Relaxed structures: I4/mcm Zr2Ni(101) on P-3m1 PtSe2(0001)

5 cells of Zr2Ni(101) on 11 of PtSe2(0001), with [010] along [1-100]; the film is strained by +0.2% and −1.2% in the plane and +0.6% along its normal. The learned potential PET-MAD placed the film on the substrate, for up to three pairs of terminations. DFT then relaxed up to 6 Å on each side of the interface, with the rest of the substrate held and the rest of the film rigid, and the same atoms of each slab alone.

The interface (30 Ni, 33 Pt, 66 Se and 60 Zr atoms), relaxed in r2SCAN+rVV10:
189
Lattice="0 6.461 0 -20.5165 -3.2305 0 0 0 40.32" pbc="T T F"
Se -18.646 -2.155 7.213
Se -14.916 -2.155 7.213
Se -20.511 1.076 7.213
Se -16.781 1.076 7.213
Se -13.051 1.076 7.213
Se -9.32 1.076 7.213
Se -5.59 1.076 7.213
Se -1.86 1.076 7.213
Se -11.185 4.306 7.213
Se -7.455 4.306 7.213
Se -3.725 4.306 7.213
Pt -18.646 -0.001 8.518
Pt -14.916 -0.001 8.518
Pt -11.186 -0.001 8.518
Pt -7.455 -0.001 8.518
Pt -3.725 -0.001 8.518
Pt -20.511 3.23 8.518
Pt -16.781 3.23 8.518
Pt -13.051 3.23 8.518
Pt -9.32 3.23 8.518
Pt -5.59 3.23 8.518
Pt -1.86 3.229 8.518
Se -20.514 -1.078 9.804
Se -16.784 -1.078 9.804
Se -13.053 -1.078 9.804
Se -9.323 -1.078 9.804
Se -18.649 2.153 9.804
Se -14.919 2.153 9.804
Se -11.188 2.153 9.804
Se -7.458 2.152 9.804
Se -3.728 2.153 9.804
Se -5.593 5.383 9.804
Se -1.863 5.383 9.804
Se -18.651 -2.154 12.504
Se -14.921 -2.154 12.504
Se -16.786 1.077 12.504
Se -13.056 1.077 12.504
Se -9.326 1.077 12.504
Se -5.595 1.077 12.504
Se -1.865 1.077 12.504
Se -11.191 4.307 12.504
Se -7.461 4.307 12.504
Se -3.73 4.307 12.504
Se 0 4.307 12.504
Pt -18.651 0 13.806
Pt -14.921 0 13.806
Pt -11.191 0 13.806
Pt -7.461 0 13.806
Pt -3.73 0 13.806
Pt 0 0 13.806
Pt -16.786 3.231 13.806
Pt -13.056 3.231 13.806
Pt -9.326 3.231 13.806
Pt -5.595 3.231 13.806
Pt -1.865 3.231 13.806
Se -16.786 -1.077 15.109
Se -13.056 -1.077 15.109
Se -9.326 -1.077 15.109
Se -18.651 2.154 15.109
Se -14.921 2.154 15.109
Se -11.191 2.154 15.109
Se -7.461 2.154 15.109
Se -3.73 2.154 15.109
Se 0 2.154 15.109
Se -5.595 5.384 15.109
Se -1.865 5.384 15.109
Se -3.606 4.185 17.428
Se -5.739 1.075 17.632
Se -15.228 -1.946 17.675
Se -7.47 4.439 17.74
Se -12.779 0.597 18.007
Se -11.348 4.168 18
Se -17.508 0.547 18.114
Se -2.101 0.831 18.113
Se -9.685 0.955 18.204
Pt -13.534 2.876 18.167
Pt -15.128 0.4 18.274
Pt -16.733 2.767 18.473
Pt -5.437 3.351 18.626
Se -18.971 -2.742 18.698
Pt -4.182 -0.352 18.793
Pt -7.399 0.014 19.097
Se -20.434 0.309 19.118
Pt -2.395 2.952 19.206
Pt -9.363 3.135 19.161
Pt -11.246 -0.144 19.816
Pt -0.228 5.801 19.977
Pt -18.497 -0.815 20.21
Zr -11.822 2.545 20.181
Se -7.328 2.296 20.277
Se -2.465 5.025 20.581
Se -9.082 -1.154 20.704
Se -16.46 -2.134 20.849
Se -4.42 1.127 20.947
Se -14.264 1.855 21.1
Se -12.891 -1.573 21.32
Se -0.896 1.191 21.737
Se -17.502 1.068 21.751
Zr -6.698 0.036 21.913
Zr -18.928 3.3 21.996
Se -5.26 4.28 21.962
Zr -2.856 2.952 22.229
Zr -15.072 -0.318 22.278
Ni -0.952 5.306 22.631
Zr -19.939 0.04 22.706
Zr -11.303 0.007 22.747
Se -10.537 2.652 22.792
Ni -17.535 -1.14 22.873
Ni -8.819 -0.911 22.95
Zr -7.716 3.202 22.901
Zr -3.494 -0.237 23.049
Ni -13.078 1.889 23.008
Ni -5.273 2.045 23.031
Zr -15.748 3.045 23.094
Zr -13.202 4.249 24.274
Zr -17.442 0.98 24.529
Zr -0.929 0.974 24.451
Zr -9.122 1.01 24.609
Ni -19.83 2.053 24.611
Zr -5.073 4.141 24.648
Ni -15.734 -1.231 24.744
Ni -3.383 1.951 24.774
Ni -11.633 2 24.877
Ni -7.459 5.263 24.851
Zr -1.809 4.148 24.971
Zr -18.256 -2.261 25.064
Zr -14.225 0.925 25.112
Zr -5.939 0.882 25.134
Zr -10.02 4.269 25.066
Zr -19.865 -0.085 26.445
Zr -11.635 -0.132 26.407
Zr -3.368 -0.168 26.463
Zr -15.725 3.104 26.466
Zr -7.559 3.108 26.469
Ni -14.09 -1.208 26.747
Ni -1.773 2.033 26.796
Ni -18.237 2.056 26.82
Ni -10.021 2.067 26.871
Ni -5.888 5.248 26.887
Zr -12.5 3.097 27.142
Zr -16.629 -0.187 27.21
Zr -8.4 -0.168 27.247
Zr -4.269 2.998 27.247
Zr -0.179 6.31 27.187
Zr -18.246 -2.248 28.525
Zr -14.143 0.983 28.525
Zr -5.936 0.983 28.525
Zr -10.04 4.213 28.525
Zr -1.833 4.213 28.525
Ni -12.524 -1.199 28.867
Ni -16.627 2.032 28.867
Ni -8.42 2.031 28.867
Ni -0.214 2.031 28.867
Ni -4.317 5.262 28.867
Zr -14.998 -2.25 29.241
Zr -19.101 0.98 29.241
Zr -10.895 0.98 29.241
Zr -2.688 0.98 29.241
Zr -6.791 4.211 29.241
Zr -16.636 -0.153 30.6
Zr -8.429 -0.153 30.6
Zr -12.532 3.078 30.6
Zr -4.326 3.078 30.6
Zr -0.223 6.309 30.6
Ni -19.167 -1.199 30.942
Ni -10.961 -1.199 30.942
Ni -15.064 2.031 30.942
Ni -6.857 2.031 30.942
Ni -2.754 5.262 30.942
Zr -13.396 -0.147 31.273
Zr -5.189 -0.147 31.273
Zr -17.499 3.083 31.273
Zr -9.293 3.083 31.273
Zr -1.086 3.083 31.273
Zr -14.975 -2.241 32.583
Zr -19.079 0.99 32.583
Zr -10.872 0.99 32.583
Zr -2.665 0.99 32.583
Zr -6.769 4.22 32.583
Ni -17.431 -1.091 32.865
Ni -9.224 -1.091 32.865
Ni -13.327 2.139 32.865
Ni -5.121 2.139 32.865
Ni -1.017 5.37 32.865
Zr -19.832 -2.177 33.187
Zr -15.729 1.054 33.187
Zr -7.522 1.054 33.187
Zr -11.626 4.284 33.187
Zr -3.419 4.284 33.187

The strained slab of I4/mcm Zr2Ni(101) alone (30 Ni and 60 Zr atoms), relaxed in r2SCAN+rVV10:
90
Lattice="0 6.461 0 -20.5165 -3.2305 0 0 0 24" pbc="T T F"
Zr -15.19 -0.216 6.618
Zr -6.984 -0.219 6.618
Zr -19.294 3.013 6.618
Zr -11.087 3.012 6.618
Zr -2.881 3.013 6.618
Ni -17.527 -1.298 6.981
Ni -9.321 -1.299 6.981
Ni -13.425 1.932 6.981
Ni -5.218 1.931 6.981
Ni -1.114 5.162 6.981
Zr -19.985 -0.156 7.266
Zr -11.778 -0.156 7.266
Zr -3.572 -0.156 7.266
Zr -15.882 3.076 7.266
Zr -7.675 3.074 7.266
Zr -17.458 0.977 8.589
Zr -9.251 0.976 8.589
Zr -1.044 0.976 8.589
Zr -13.354 4.207 8.589
Zr -5.148 4.206 8.589
Ni -15.789 -1.209 8.893
Ni -19.893 2.02 8.893
Ni -11.686 2.02 8.893
Ni -3.48 2.02 8.893
Ni -7.583 5.251 8.893
Zr -18.309 -2.272 9.248
Zr -14.206 0.959 9.248
Zr -5.999 0.958 9.248
Zr -10.103 4.189 9.248
Zr -1.896 4.189 9.248
Zr -19.92 -0.135 10.621
Zr -11.713 -0.135 10.621
Zr -3.507 -0.135 10.621
Zr -15.817 3.096 10.621
Zr -7.61 3.096 10.621
Ni -14.207 -1.191 10.982
Ni -18.31 2.039 10.982
Ni -10.103 2.039 10.982
Ni -1.897 2.039 10.982
Ni -6 5.269 10.981
Zr -16.692 -0.152 11.341
Zr -8.486 -0.152 11.341
Zr -12.589 3.079 11.341
Zr -4.383 3.079 11.341
Zr -0.279 6.309 11.341
Zr -18.34 -2.243 12.67
Zr -14.237 0.987 12.67
Zr -6.03 0.987 12.67
Zr -10.134 4.218 12.67
Zr -1.927 4.218 12.67
Ni -12.618 -1.195 13.013
Ni -16.721 2.036 13.013
Ni -8.514 2.036 13.013
Ni -0.308 2.036 13.013
Ni -4.411 5.266 13.013
Zr -15.092 -2.246 13.386
Zr -19.195 0.984 13.386
Zr -10.989 0.984 13.386
Zr -2.782 0.984 13.386
Zr -6.886 4.215 13.386
Zr -16.73 -0.148 14.745
Zr -8.523 -0.148 14.745
Zr -12.627 3.082 14.745
Zr -4.42 3.082 14.745
Zr -0.317 6.313 14.745
Ni -19.261 -1.195 15.087
Ni -11.055 -1.195 15.087
Ni -15.158 2.035 15.087
Ni -6.951 2.035 15.087
Ni -2.848 5.266 15.087
Zr -13.49 -0.143 15.418
Zr -5.283 -0.143 15.418
Zr -17.593 3.088 15.418
Zr -9.387 3.087 15.418
Zr -1.18 3.088 15.418
Zr -15.069 -2.237 16.728
Zr -19.173 0.994 16.728
Zr -10.966 0.994 16.728
Zr -2.76 0.994 16.728
Zr -6.863 4.224 16.728
Ni -17.525 -1.087 17.01
Ni -9.318 -1.087 17.01
Ni -13.421 2.143 17.01
Ni -5.215 2.143 17.01
Ni -1.111 5.374 17.01
Zr -19.926 -2.173 17.332
Zr -15.823 1.058 17.332
Zr -7.617 1.058 17.332
Zr -11.72 4.288 17.332
Zr -3.513 4.288 17.332
